Relaxed structures from a DFT study of one He atom in amorphous TiO2

They can include metastable forms, forms that only their symmetry keeps from distorting, and reference structures, such as a clean host or a free molecule. Many lattices were held, and may come from another functional. Learned potentials proposed many of the starting structures, and made any amorphous part.

A cell of the film with one added He (1 He, 72 O and 36 Ti atoms), relaxed in r2SCAN+rVV10:
109
Lattice="10.6624 0.0997 0.0212 0.0999 10.5433 0.1123 0.0217 0.1179 11.0755" pbc="T T T"
O 2.209 4.589 0.06
O 4.383 5.939 0.105
O 8.011 9.902 0.129
Ti 6.994 3.578 0.174
O 7.498 5.628 0.329
O 0.293 9.071 0.343
O 3.179 9.167 0.494
Ti 9.123 6.421 0.587
Ti 5.067 8.823 0.941
O 9.685 1.138 1.036
O 10.289 5.088 1.022
Ti 9.811 2.928 1.116
He 1.591 0.701 1.269
Ti 9.39 9.913 1.302
O 5.606 3.856 1.54
Ti 1.646 8.591 1.565
Ti 1.397 4.955 1.721
O 9.09 7.876 1.728
O 1.53 6.838 1.798
O 0.855 3.047 1.949
O 8.089 3.455 1.882
Ti 4.728 5.548 1.929
O 5.936 9.862 2.098
O 4.46 7.48 2.284
O 3.286 4.923 2.754
O 0.293 9.168 2.862
O 2.677 9.353 2.992
Ti 6.635 3.419 3.134
O 8.648 10.003 3.059
O 4.162 1.04 3.2
O 6.113 5.498 3.34
O 6.913 1.627 3.426
O 9.076 6.109 3.539
Ti 5.701 0.163 3.594
O 9.679 2.147 3.571
O 0.778 4.796 3.56
Ti 9.375 8.111 3.578
O 1.653 1.268 3.725
Ti 0.623 2.852 3.873
Ti 3.722 8.098 3.958
O 4.824 3.272 4.333
O 7.695 7.904 4.347
Ti 8.67 0.776 4.364
Ti 1.281 10.039 4.356
O 5.151 8.991 4.474
Ti 7.439 5.97 4.611
Ti 3.407 1.684 4.702
O 7.591 3.961 4.653
Ti 3.762 4.588 4.892
Ti 10.356 5.626 4.924
O 3.837 6.531 4.948
O 10.561 7.531 4.977
O 10.245 10.366 5.126
O 2.408 3.324 5.159
O 2.185 8.615 5.217
O 7.159 10.324 5.168
O 10.453 3.677 5.529
O 4.772 0.838 5.646
O 2.155 0.569 5.903
Ti 6.758 8.648 5.854
O 8.788 5.578 6.027
O 6.321 6.713 5.97
O 1.207 5.604 6.138
O 8.468 1.634 6.169
Ti 8.46 3.603 6.341
Ti 1.289 7.528 6.531
O 4.474 4.78 6.655
Ti 4.607 6.892 6.947
O 8.289 8.873 6.926
O 5.231 8.749 7.013
Ti 0.98 4.044 7.264
O 2.86 7.11 7.347
Ti 5.054 0.292 7.36
O 7.065 3.826 7.354
Ti 8.664 0.227 7.61
Ti 1.544 0.407 7.604
O 1.185 9.162 7.619
O 10.566 7.24 7.826
O 10.381 1.089 7.856
O 9.84 3.788 7.914
O 5.119 2.068 8.034
O 1.797 2.487 8.036
Ti 5.325 3.808 8.115
Ti 8.932 7.751 8.344
O 6.819 10.506 8.262
O 3.556 10.59 8.324
O 1.505 4.923 8.701
O 7.399 6.841 8.749
O 4.767 6.487 8.772
O 9.51 9.453 8.935
O 8.324 1.375 9.094
Ti 9.835 2.5 9.212
O 3.745 4.158 9.186
Ti 0.644 8.617 9.514
O 6.208 4.437 9.742
O 1.557 10.354 9.691
Ti 2.241 3.208 9.835
Ti 3.094 5.922 9.768
O 1.963 7.417 9.902
Ti 6.244 6.412 10.046
Ti 6.843 0.48 10.092
O 9.724 7.322 10.169
Ti 3.333 10.647 10.235
O 0.479 2.674 10.431
O 5.205 10.267 10.469
O 3.149 1.822 10.574
O 8.798 3.404 10.571
O 6.524 1.98 10.995
O 6.213 7.928 11.096

A cell of the film with one added He (1 He, 72 O and 36 Ti atoms), relaxed in r2SCAN+rVV10:
109
Lattice="10.6624 0.0997 0.0212 0.0999 10.5433 0.1123 0.0217 0.1179 11.0755" pbc="T T T"
O 2.205 4.585 0.058
O 4.383 5.941 0.109
O 8.015 9.913 0.124
Ti 6.995 3.581 0.184
O 7.491 5.637 0.331
O 0.291 9.068 0.339
O 3.165 9.17 0.49
Ti 9.119 6.425 0.587
Ti 5.06 8.821 0.92
O 9.705 1.136 1.033
O 10.286 5.091 1.019
Ti 9.811 2.928 1.115
Ti 9.393 9.917 1.301
O 5.616 3.873 1.547
Ti 1.638 8.59 1.562
He 3.381 2.629 1.711
Ti 1.391 4.96 1.717
O 9.085 7.879 1.726
O 1.521 6.837 1.794
O 0.847 3.048 1.944
O 8.094 3.457 1.885
Ti 4.735 5.562 1.939
O 5.961 9.845 2.066
O 4.465 7.492 2.279
O 3.289 4.949 2.76
O 0.289 9.172 2.855
O 2.675 9.35 2.982
Ti 6.635 3.417 3.141
O 8.641 10.006 3.058
O 4.188 0.962 3.255
O 6.921 1.629 3.423
O 6.108 5.502 3.355
O 9.075 6.111 3.537
Ti 5.751 0.128 3.566
O 9.689 2.144 3.572
O 0.782 4.793 3.556
Ti 9.371 8.115 3.577
O 1.676 1.269 3.696
Ti 0.635 2.849 3.866
Ti 3.725 8.101 3.959
O 4.819 3.257 4.313
O 7.695 7.905 4.349
Ti 1.292 10.05 4.34
Ti 8.683 0.779 4.372
O 5.157 8.992 4.478
Ti 7.441 5.974 4.615
Ti 3.422 1.669 4.724
O 7.594 3.962 4.652
Ti 3.769 4.583 4.889
Ti 10.356 5.624 4.917
O 3.845 6.531 4.945
O 10.562 7.531 4.971
O 10.254 10.367 5.119
O 2.413 3.319 5.155
O 2.188 8.618 5.205
O 7.163 10.322 5.171
O 10.456 3.676 5.523
O 4.768 0.877 5.726
O 2.143 0.569 5.89
Ti 6.755 8.648 5.862
O 8.791 5.577 6.027
O 6.323 6.713 5.975
O 1.205 5.606 6.131
O 8.471 1.632 6.168
Ti 8.459 3.6 6.34
Ti 1.288 7.531 6.518
O 4.475 4.762 6.65
Ti 4.607 6.883 6.946
O 8.295 8.865 6.92
O 5.233 8.745 7.022
O 7.059 3.817 7.347
Ti 0.979 4.042 7.251
O 2.861 7.12 7.329
Ti 5.054 0.282 7.402
Ti 8.658 0.22 7.619
Ti 1.527 0.405 7.597
O 1.174 9.161 7.603
O 10.571 7.239 7.83
O 10.373 1.093 7.86
O 9.836 3.792 7.906
O 1.795 2.485 8.022
O 5.151 2.046 8.126
Ti 5.328 3.79 8.132
Ti 8.933 7.744 8.337
O 6.835 10.48 8.277
O 3.532 10.587 8.319
O 1.503 4.918 8.691
O 7.404 6.824 8.739
O 4.763 6.476 8.769
O 9.506 9.449 8.932
O 8.312 1.383 9.094
Ti 9.821 2.508 9.207
O 3.742 4.151 9.189
Ti 0.641 8.605 9.505
O 6.209 4.433 9.743
O 1.536 10.344 9.679
Ti 2.225 3.207 9.818
Ti 3.096 5.912 9.783
O 1.966 7.412 9.894
Ti 6.244 6.408 10.035
Ti 6.837 0.49 10.097
O 9.721 7.322 10.166
Ti 3.311 10.638 10.227
O 0.467 2.686 10.42
O 5.191 10.277 10.457
O 3.099 1.804 10.568
O 8.792 3.41 10.572
O 6.526 1.981 11.021
O 6.204 7.938 11.064

A cell of the film with one added He (1 He, 72 O and 36 Ti atoms), relaxed in r2SCAN+rVV10:
109
Lattice="10.6624 0.0997 0.0212 0.0999 10.5433 0.1123 0.0217 0.1179 11.0755" pbc="T T T"
O 8.029 9.894 0.134
Ti 7.004 3.567 0.18
O 7.491 5.651 0.339
O 0.299 9.117 0.378
O 3.159 9.243 0.547
Ti 9.126 6.44 0.591
Ti 5.055 8.845 0.939
O 10.273 5.095 1.017
O 9.683 1.152 1.057
Ti 9.812 2.946 1.101
Ti 9.389 9.934 1.335
O 5.601 3.864 1.521
Ti 1.64 8.606 1.6
Ti 1.406 4.973 1.694
O 9.096 7.888 1.738
Ti 4.704 5.56 1.812
O 1.501 6.854 1.817
O 0.853 3.044 1.939
O 8.09 3.454 1.882
O 5.976 9.828 2.105
O 4.441 7.485 2.267
O 3.277 4.948 2.7
O 0.285 9.18 2.89
Ti 6.608 3.419 3.127
O 2.662 9.334 3.053
O 8.642 10.009 3.088
O 4.168 0.987 3.183
O 6.107 5.512 3.309
O 6.914 1.624 3.433
O 0.769 4.786 3.549
O 9.077 6.113 3.526
Ti 5.723 0.144 3.588
O 9.676 2.143 3.605
Ti 9.38 8.114 3.596
O 1.634 1.224 3.713
Ti 0.633 2.842 3.859
Ti 3.727 8.08 3.953
O 4.812 3.252 4.251
Ti 8.663 0.788 4.386
O 7.701 7.904 4.372
Ti 1.27 10.015 4.421
O 5.152 8.976 4.469
O 7.574 3.958 4.639
Ti 7.44 5.958 4.559
Ti 3.397 1.649 4.666
Ti 3.755 4.565 4.831
Ti 10.377 5.636 4.915
O 3.81 6.525 4.99
O 10.576 7.523 4.978
O 2.407 3.29 5.09
O 7.141 10.318 5.193
O 10.232 10.355 5.168
O 2.2 8.568 5.287
O 10.478 3.667 5.542
O 4.758 0.86 5.652
O 2.148 0.536 5.905
Ti 6.75 8.643 5.873
O 8.803 5.563 5.999
O 6.33 6.678 5.967
O 1.255 5.576 6.118
O 8.45 1.636 6.182
Ti 8.457 3.626 6.331
O 4.473 4.712 6.571
Ti 1.345 7.47 6.595
Ti 4.643 6.858 6.868
O 8.273 8.87 6.945
O 5.184 8.682 6.994
Ti 0.961 4.002 7.237
O 7.074 3.884 7.344
Ti 5.057 0.391 7.385
Ti 8.66 0.217 7.607
Ti 1.552 0.402 7.624
O 2.854 6.932 7.57
O 1.268 9.124 7.688
O 10.384 1.076 7.844
O 10.547 7.209 7.761
O 9.834 3.785 7.91
O 5.182 2.119 8.044
O 1.779 2.503 8.019
Ti 5.331 3.881 8.111
O 3.466 0.158 8.249
O 6.79 10.478 8.278
Ti 8.947 7.745 8.355
O 4.884 6.311 8.643
O 1.484 4.938 8.693
O 7.433 6.831 8.77
O 9.536 9.457 8.922
O 8.314 1.363 9.085
Ti 9.826 2.49 9.2
O 3.724 4.142 9.151
He 4.097 8.498 9.284
Ti 3.04 5.983 9.466
Ti 0.652 8.658 9.575
O 1.56 10.404 9.72
O 6.223 4.412 9.755
Ti 2.222 3.275 9.887
O 1.921 7.425 9.966
Ti 6.851 0.471 10.11
Ti 6.247 6.393 10.053
Ti 3.22 0.188 10.18
O 9.748 7.347 10.174
O 0.462 2.667 10.414
O 5.19 10.338 10.529
O 8.799 3.41 10.556
O 3.107 1.883 10.67
O 6.565 1.962 11.033
O 6.164 7.956 11.04
O 2.196 4.736 11.113
O 4.4 6.062 11.088

A cell of the film with one added He (1 He, 72 O and 36 Ti atoms), relaxed in r2SCAN+rVV10:
109
Lattice="10.6624 0.0997 0.0212 0.0999 10.5433 0.1123 0.0217 0.1179 11.0755" pbc="T T T"
O 4.372 5.944 0.107
O 6.192 7.793 0.129
O 8.008 9.917 0.129
Ti 7.006 3.584 0.154
O 7.525 5.631 0.3
O 0.304 9.076 0.354
O 3.164 9.174 0.51
Ti 9.135 6.433 0.592
O 9.719 1.123 1.026
O 10.289 5.083 1.007
Ti 5.058 8.843 0.976
Ti 9.825 2.914 1.092
Ti 9.393 9.907 1.296
O 5.614 3.872 1.524
Ti 1.642 8.591 1.583
Ti 1.398 4.954 1.71
O 9.088 7.883 1.736
O 1.518 6.834 1.796
O 0.863 3.04 1.927
O 8.089 3.453 1.862
Ti 4.72 5.558 1.933
O 5.931 9.884 2.124
O 4.427 7.484 2.301
O 3.281 4.92 2.751
O 0.293 9.159 2.878
O 2.675 9.371 3.004
Ti 6.643 3.43 3.112
O 8.651 10.01 3.054
O 4.151 1.064 3.21
O 6.119 5.504 3.332
O 6.904 1.639 3.427
O 9.669 2.147 3.537
O 0.779 4.79 3.547
O 9.073 6.11 3.537
Ti 5.686 0.184 3.619
Ti 9.371 8.111 3.586
O 1.653 1.28 3.728
Ti 0.607 2.844 3.845
Ti 3.712 8.104 3.975
Ti 8.663 0.773 4.345
O 4.804 3.287 4.34
O 7.688 7.905 4.346
Ti 1.283 10.043 4.364
O 5.146 8.996 4.484
O 7.587 3.962 4.646
Ti 7.436 5.969 4.614
Ti 3.4 1.693 4.718
Ti 3.751 4.594 4.916
Ti 10.356 5.618 4.917
O 3.845 6.531 4.956
O 10.546 7.527 4.989
O 10.242 10.377 5.122
O 2.399 3.329 5.239
O 2.166 8.6 5.218
O 7.159 10.327 5.165
O 10.449 3.668 5.495
O 4.774 0.84 5.64
O 2.164 0.547 5.898
Ti 6.751 8.648 5.852
O 8.792 5.566 6.028
O 6.327 6.713 5.979
O 1.201 5.597 6.127
O 8.467 1.632 6.158
Ti 8.468 3.594 6.33
Ti 1.268 7.512 6.539
O 4.483 4.782 6.67
O 8.302 8.891 6.907
Ti 4.603 6.899 6.959
O 5.223 8.748 7.01
Ti 1.036 3.983 7.205
O 2.853 7.098 7.342
Ti 5.051 0.297 7.362
O 7.086 3.822 7.361
Ti 8.66 0.23 7.581
Ti 1.556 0.386 7.607
O 1.193 9.141 7.629
O 10.392 1.058 7.834
O 10.546 7.239 7.838
O 9.897 3.699 7.858
O 5.126 2.07 8.026
O 1.831 2.437 8.043
Ti 5.34 3.812 8.119
O 6.81 10.497 8.256
O 3.564 10.579 8.338
Ti 8.913 7.795 8.353
O 1.534 4.879 8.649
O 4.748 6.488 8.784
O 7.306 7.034 8.79
O 9.508 9.468 8.931
O 8.326 1.364 9.071
He 8.913 5.299 9.077
Ti 9.859 2.458 9.191
O 3.77 4.132 9.21
Ti 0.641 8.602 9.517
O 6.237 4.477 9.723
O 1.554 10.346 9.692
Ti 2.255 3.19 9.832
Ti 3.086 5.909 9.757
O 1.956 7.4 9.899
Ti 6.836 0.481 10.08
Ti 6.217 6.446 10.079
O 9.73 7.363 10.186
Ti 3.324 10.638 10.251
O 0.484 2.676 10.418
O 5.205 10.252 10.484
O 3.121 1.801 10.622
O 8.803 3.365 10.555
O 6.503 1.997 10.95
O 2.222 4.706 11.116

A cell of the film with one added He (1 He, 72 O and 36 Ti atoms), relaxed in r2SCAN+rVV10:
109
Lattice="10.6624 0.0997 0.0212 0.0999 10.5433 0.1123 0.0217 0.1179 11.0755" pbc="T T T"
Ti 6.908 3.659 0.238
O 4.466 5.947 0.19
O 7.431 5.679 0.346
O 0.327 9.124 0.339
O 3.216 9.259 0.478
Ti 9.113 6.391 0.606
Ti 5.09 8.897 0.908
O 9.543 1.122 1.066
O 10.284 5.105 1.144
Ti 9.797 2.864 1.301
Ti 9.384 9.87 1.271
Ti 1.686 8.614 1.532
O 5.543 3.86 1.552
O 9.095 7.85 1.731
Ti 1.392 4.996 1.794
O 1.587 6.855 1.793
O 8.009 3.484 1.907
O 0.894 3.059 1.972
Ti 4.741 5.599 2.048
O 6 9.843 2.109
O 4.466 7.529 2.244
O 3.268 4.904 2.75
O 0.325 9.103 2.858
O 2.705 9.395 2.944
O 8.676 9.961 3.044
Ti 6.575 3.389 3.148
O 4.203 1.03 3.219
O 6.128 5.524 3.329
O 6.927 1.61 3.414
O 9.695 2.184 3.416
Ti 5.731 0.126 3.603
O 0.829 4.815 3.629
O 9.108 6.087 3.56
Ti 9.416 8.084 3.576
O 1.692 1.27 3.677
Ti 0.68 2.832 3.849
Ti 3.716 8.111 3.947
Ti 8.684 0.775 4.308
Ti 1.322 10.042 4.303
O 4.79 3.3 4.362
O 7.757 7.893 4.375
O 5.141 8.99 4.508
O 7.567 3.968 4.588
Ti 7.456 5.974 4.62
Ti 3.449 1.667 4.718
O 3.842 6.496 4.82
Ti 3.697 4.592 4.941
Ti 10.326 5.579 4.984
O 10.571 7.47 5.04
O 10.282 10.415 5.041
O 2.144 8.562 5.121
O 7.202 10.289 5.114
O 2.362 3.268 5.184
O 10.396 3.576 5.462
O 4.859 0.899 5.681
O 2.267 0.471 5.816
Ti 6.831 8.662 5.89
O 8.741 5.521 6.021
O 6.316 6.733 5.951
O 8.394 1.595 6.085
Ti 8.278 3.501 6.314
O 1.09 5.452 6.354
Ti 1.265 7.534 6.522
O 4.407 4.838 6.66
Ti 4.661 6.926 6.977
O 8.337 8.905 6.968
Ti 0.79 3.723 7.115
O 2.926 7.197 7.144
O 5.344 8.801 7.065
O 6.839 3.787 7.263
Ti 5.116 0.326 7.387
Ti 1.644 0.414 7.542
O 10.505 0.998 7.518
O 1.261 9.114 7.581
Ti 8.836 0.32 7.654
O 9.567 3.547 7.673
O 1.934 2.381 7.92
O 10.6 7.26 7.903
O 4.992 2.105 8.141
Ti 5.198 3.834 8.153
O 3.628 10.528 8.322
O 6.893 10.657 8.288
Ti 8.977 7.796 8.398
He 1.774 5.89 8.502
O 7.453 6.808 8.717
O 4.75 6.556 8.796
O 0.63 4.191 8.905
O 9.6 9.487 8.971
O 3.443 4.349 9.073
O 8.565 1.424 9.159
Ti 9.803 2.868 9.415
Ti 0.727 8.668 9.491
O 1.592 10.381 9.62
Ti 2.071 3.23 9.822
O 6.09 4.452 9.751
Ti 3.186 5.977 10.027
Ti 6.274 6.456 10.001
O 2.047 7.487 9.992
Ti 3.28 0.181 10.103
Ti 6.934 0.535 10.07
O 9.724 7.314 10.217
O 3.107 1.879 10.543
O 5.26 10.407 10.51
O 0.458 2.459 10.62
O 8.815 3.63 10.679
O 6.651 2.043 10.979
O 6.16 8.006 10.965
O 2.147 4.764 11.113
O 8.039 9.969 11.164

A cell of the film with one added He (1 He, 72 O and 36 Ti atoms), relaxed in r2SCAN+rVV10:
109
Lattice="10.6624 0.0997 0.0212 0.0999 10.5433 0.1123 0.0217 0.1179 11.0755" pbc="T T T"
O 4.46 5.981 0.134
Ti 6.91 3.652 0.218
O 0.339 9.101 0.324
O 7.343 5.668 0.405
O 3.222 9.277 0.476
Ti 9.01 6.391 0.72
Ti 5.104 8.878 0.89
O 9.577 1.124 1.04
O 10.284 5.128 1.134
Ti 9.804 2.867 1.258
Ti 9.405 9.866 1.259
O 5.54 3.835 1.532
Ti 1.693 8.626 1.533
Ti 1.384 5.008 1.754
O 1.609 6.864 1.754
O 9.065 7.898 1.774
O 0.9 3.059 1.936
O 8.021 3.473 1.881
Ti 4.764 5.591 1.986
O 6.023 9.82 2.089
O 4.489 7.525 2.235
O 3.302 4.947 2.752
O 0.34 9.105 2.856
O 2.715 9.384 2.968
O 8.687 9.989 3.042
Ti 6.58 3.377 3.132
O 4.222 1 3.197
O 6.121 5.52 3.312
O 6.941 1.603 3.41
O 9.708 2.171 3.402
O 9.106 6.104 3.527
Ti 5.756 0.104 3.586
O 0.845 4.822 3.592
Ti 9.425 8.123 3.609
O 1.696 1.258 3.672
Ti 0.693 2.826 3.811
Ti 3.735 8.099 3.938
Ti 8.702 0.779 4.302
O 4.804 3.276 4.31
Ti 1.347 10.016 4.333
O 7.765 7.9 4.393
O 5.152 8.984 4.489
O 7.568 3.964 4.571
Ti 7.458 5.973 4.603
Ti 3.467 1.66 4.685
Ti 3.733 4.589 4.891
Ti 10.336 5.583 4.946
O 3.858 6.515 4.891
O 10.289 10.38 5.042
O 10.569 7.464 5.053
O 7.207 10.283 5.124
O 2.388 3.28 5.156
O 2.165 8.519 5.155
O 10.42 3.572 5.423
O 4.866 0.907 5.669
O 2.292 0.448 5.788
O 6.325 6.723 5.943
Ti 6.853 8.657 5.916
O 8.754 5.511 5.986
O 8.422 1.593 6.081
Ti 8.309 3.503 6.293
O 1.086 5.453 6.326
O 4.461 4.806 6.606
Ti 1.28 7.493 6.572
Ti 4.642 6.918 6.92
O 5.31 8.776 7.036
O 8.346 8.903 6.997
Ti 0.854 3.72 7.054
O 6.881 3.773 7.261
O 2.877 7.044 7.265
Ti 5.129 0.338 7.374
Ti 1.685 0.466 7.522
O 10.53 0.995 7.502
Ti 8.864 0.308 7.638
O 9.616 3.566 7.638
O 1.304 9.118 7.578
O 1.994 2.358 7.848
O 10.607 7.248 7.979
O 5.018 2.104 8.129
Ti 5.225 3.837 8.121
O 3.652 10.527 8.322
O 6.905 10.644 8.27
Ti 8.977 7.778 8.46
O 7.437 6.763 8.638
O 0.725 4.195 8.824
O 4.794 6.548 8.752
O 3.433 4.387 8.982
O 9.65 9.494 8.975
O 8.581 1.434 9.13
Ti 9.816 2.881 9.367
Ti 0.791 8.755 9.436
O 1.615 10.435 9.607
O 6.093 4.445 9.732
Ti 2.103 3.281 9.831
Ti 3.216 6.018 9.915
O 2.072 7.488 9.895
Ti 6.955 0.534 10.05
Ti 6.293 6.456 9.965
Ti 3.319 0.209 10.103
He 0.438 5.883 10.063
O 9.419 7.335 10.3
O 3.148 1.912 10.52
O 5.277 10.417 10.507
O 0.472 2.488 10.571
O 8.824 3.651 10.637
O 6.181 8.025 10.914
O 6.671 2.034 10.964
O 2.207 4.753 11.098
O 8.063 9.984 11.152

A cell of the film with one added He (1 He, 72 O and 36 Ti atoms), relaxed in r2SCAN+rVV10:
109
Lattice="10.7919 -0.0655 -0.2693 -0.0672 10.9667 -0.2822 -0.2748 -0.2858 10.7165" pbc="T T T"
O 9.62 9.519 -0.268
O 10.618 1.468 -0.196
O 7.007 10.341 -0.098
O 8.336 5.281 -0.006
O 1.121 6.564 0.018
Ti 3.153 10.061 -0.016
Ti 7.212 3.365 0.14
O 1.509 10.661 0.066
O 2.639 2.584 0.236
Ti 6.542 6.618 0.211
Ti 4.145 3.637 0.406
O 5.92 4.848 0.428
Ti 10.62 10.773 0.525
O 4.213 0.581 0.733
Ti 0.984 2.899 0.792
O 6.724 1.644 0.951
O 5.465 7.799 1.023
O 3.189 6.573 1.29
O 10.291 6.011 1.42
O 9.177 0.668 1.741
O 3.246 9.343 1.688
O 8.166 3.48 1.755
O 7.668 6.896 1.821
O 1.721 4.389 1.928
Ti 7.388 0.034 2.008
Ti 8.733 5.301 2.027
Ti 1.5 6.314 1.986
O 4.539 3.571 2.222
O 0.47 2.336 2.528
Ti 4.941 8.681 2.531
O 0.419 10.16 2.478
O 5.804 10.208 2.462
O 8.284 9.576 2.928
Ti 9.19 2.194 2.981
O 1.46 7.805 3.055
O 9.92 4.04 3.159
O 7.425 1.394 3.315
Ti 2.185 9.616 3.321
Ti 1.134 3.85 3.649
Ti 7.853 7.724 3.636
Ti 10.005 9.929 3.691
O 1.027 5.676 3.949
O 8.389 5.837 3.878
O 5.945 7.653 3.854
O 9.86 8.016 3.868
Ti 4.511 3.835 3.962
O 10.108 0.914 4.133
O 3.939 5.654 4.099
O 3.705 8.67 4.063
O 2.878 0.306 4.157
O 2.722 3.162 4.461
O 4.98 2.046 4.672
O 1.022 9.471 4.839
O 8.643 2.732 4.868
O 6.121 4.32 4.863
Ti 0.687 7.392 4.88
Ti 9.466 4.65 4.983
Ti 6.798 1.708 5.074
Ti 4.202 7.093 5.078
Ti 3.115 1.488 5.432
O 0.293 3.565 5.52
O 7.899 8.213 5.476
O 10.296 6.213 5.709
O 2.419 7.19 5.708
O 9.684 10.284 5.702
O 7.057 0.092 5.807
Ti 10.433 1.872 5.751
O 1.356 1.117 6.267
Ti 8.021 9.753 6.445
O 8.438 4.737 6.47
Ti 6.557 4.631 6.6
O 4.85 5.872 6.652
O 4.192 0.789 6.798
O 6.612 2.619 6.755
O 4.341 8.236 6.935
Ti 0.751 10.303 6.886
Ti 9.028 6.756 7.088
O 0.598 8.311 7.084
O 9.666 2.159 7.347
O 3.636 3.241 7.303
O 7.122 6.432 7.277
O 2.568 9.871 7.367
Ti 2.304 7.943 7.535
Ti 4.555 10.137 7.525
O 6.393 9.179 7.718
O 8.848 8.457 7.791
Ti 5.197 2.294 7.91
Ti 5.735 7.368 8.01
He 1.062 3.783 8.105
Ti 3.892 4.9 8.068
O 2.453 6.117 8.123
O 5.71 4.172 8.306
O 8.311 -0.159 8.526
O 0.13 0.095 8.531
O 5.757 0.608 8.55
O 9.723 6.033 8.532
Ti 9.362 1.263 8.877
O 4.782 6.476 9.315
Ti 7.886 9.17 9.349
O 4.327 9.816 9.287
O 7.966 2.396 9.583
O 7.054 7.511 9.625
O 2.482 8.17 9.562
O 3.21 4.567 9.903
O 5.002 2.381 9.975
Ti 9.892 5.323 10.192
Ti 2.608 6.427 10.199
Ti 5.405 0.412 10.426
O -0.216 3.765 10.388

A cell of the film with one added He (1 He, 72 O and 36 Ti atoms), relaxed in r2SCAN+rVV10:
109
Lattice="10.7919 -0.0655 -0.2693 -0.0672 10.9667 -0.2822 -0.2748 -0.2858 10.7165" pbc="T T T"
O 9.614 9.533 -0.276
O 10.629 1.477 -0.2
O 7.001 10.348 -0.102
O 8.342 5.277 -0.01
O 1.114 6.584 0.021
Ti 3.15 10.055 -0.02
Ti 7.218 3.367 0.135
O 1.508 10.659 0.056
Ti 6.541 6.629 0.213
O 2.658 2.6 0.324
Ti 4.164 3.659 0.414
O 5.923 4.854 0.421
Ti 10.621 10.78 0.519
O 4.211 0.573 0.731
Ti 0.986 2.914 0.807
O 6.72 1.65 0.948
O 5.46 7.807 1.02
O 3.187 6.569 1.284
O 10.289 6.01 1.418
O 9.178 0.673 1.74
O 8.173 3.481 1.75
O 3.241 9.341 1.686
O 7.666 6.899 1.815
O 1.705 4.409 1.942
Ti 7.385 0.044 2.005
Ti 8.731 5.302 2.025
Ti 1.495 6.327 1.987
O 4.56 3.595 2.231
O 0.46 2.35 2.534
Ti 4.938 8.69 2.531
O 0.417 10.166 2.47
O 5.802 10.217 2.459
O 8.279 9.583 2.923
Ti 9.193 2.197 2.986
O 1.457 7.814 3.059
O 9.914 4.047 3.169
O 7.426 1.401 3.315
Ti 2.181 9.623 3.318
Ti 7.851 7.727 3.636
Ti 1.13 3.868 3.66
Ti 9.997 9.94 3.681
O 5.94 7.659 3.849
O 8.38 5.842 3.876
O 9.854 8.024 3.863
Ti 4.51 3.846 3.968
O 1.017 5.69 3.958
O 2.872 0.314 4.147
O 10.113 0.922 4.137
O 3.933 5.663 4.099
O 3.704 8.682 4.064
O 2.718 3.169 4.459
O 4.978 2.052 4.669
O 1.014 9.481 4.834
O 8.645 2.733 4.877
O 6.119 4.327 4.867
Ti 0.677 7.403 4.886
Ti 9.456 4.658 4.987
Ti 6.795 1.713 5.072
Ti 4.2 7.101 5.076
Ti 3.114 1.493 5.425
O 0.293 3.583 5.534
O 7.889 8.213 5.473
O 10.282 6.221 5.709
O 2.416 7.196 5.703
O 9.672 10.281 5.693
O 7.048 0.094 5.803
Ti 10.441 1.887 5.758
O 1.354 1.118 6.265
Ti 8.012 9.756 6.44
O 8.43 4.74 6.475
Ti 6.549 4.635 6.605
O 4.841 5.874 6.652
O 4.194 0.786 6.782
O 6.607 2.62 6.756
O 4.334 8.234 6.934
Ti 0.739 10.294 6.87
Ti 9.018 6.76 7.09
O 0.59 8.305 7.067
O 3.624 3.242 7.29
O 7.112 6.434 7.28
O 2.559 9.863 7.348
O 9.697 2.178 7.364
Ti 2.297 7.94 7.529
Ti 4.55 10.137 7.516
O 6.384 9.181 7.712
O 8.84 8.463 7.787
Ti 5.188 2.294 7.904
Ti 5.724 7.368 8.012
Ti 3.876 4.898 8.06
O 2.434 6.109 8.118
O 5.695 4.17 8.304
O 8.301 -0.152 8.518
O 0.113 0.075 8.521
O 5.748 0.611 8.545
O 9.718 6.044 8.534
He 2.509 1.245 8.834
Ti 9.371 1.26 8.877
O 4.768 6.477 9.314
Ti 7.879 9.18 9.342
O 4.316 9.821 9.277
O 7.973 2.396 9.583
O 7.044 7.518 9.624
O 2.479 8.167 9.553
O 3.199 4.561 9.898
O 4.994 2.383 9.974
Ti 9.898 5.323 10.187
Ti 2.602 6.425 10.195
Ti 5.399 0.416 10.423
O -0.184 3.777 10.367
